Relaxed structures from a DFT study of the gas-phase ligand exchange SiH2Cl2 + Al(N(CH3)2)3 → SiH2ClN(CH3)2 + Al(N(CH3)2)2Cl

They can include metastable forms and fragments. Learned potentials proposed many of the starting structures.

The products' complex (1 Al, 6 C, 2 Cl, 20 H, 3 N and 1 Si atoms, singlet), relaxed in ωB97X-D3(BJ):
33
pbc="F F F"
Cl 2.318 1.814 -0.377
Si -0.135 -1.932 -0.583
H 0.993 -2.881 -0.672
H -1.286 -1.967 0.342
Cl -1.211 -2.973 -2.172
Al 0.55 0.724 0.087
C -0.645 3.122 1.065
H -1.399 3.704 0.498
H -0.796 3.354 2.139
H 0.35 3.494 0.78
N -0.759 1.699 0.805
C -2.063 1.192 1.176
H -2.273 1.337 2.255
H -2.878 1.698 0.619
H -2.153 0.114 0.969
C 0.382 -1.207 2.227
H -0.664 -0.884 2.293
H 0.429 -2.282 2.476
H 0.96 -0.651 2.984
N 0.918 -0.964 0.88
C 2.342 -1.337 0.855
H 2.921 -0.732 1.571
H 2.465 -2.404 1.107
H 2.773 -1.172 -0.141
C -1.267 0.183 -2.067
H -2.078 0.112 -1.334
H -1.136 1.24 -2.344
H -1.544 -0.405 -2.952
N -0.003 -0.324 -1.482
C 1.026 -0.406 -2.55
H 1.168 0.586 -3.002
H 0.707 -1.126 -3.319
H 1.988 -0.727 -2.132
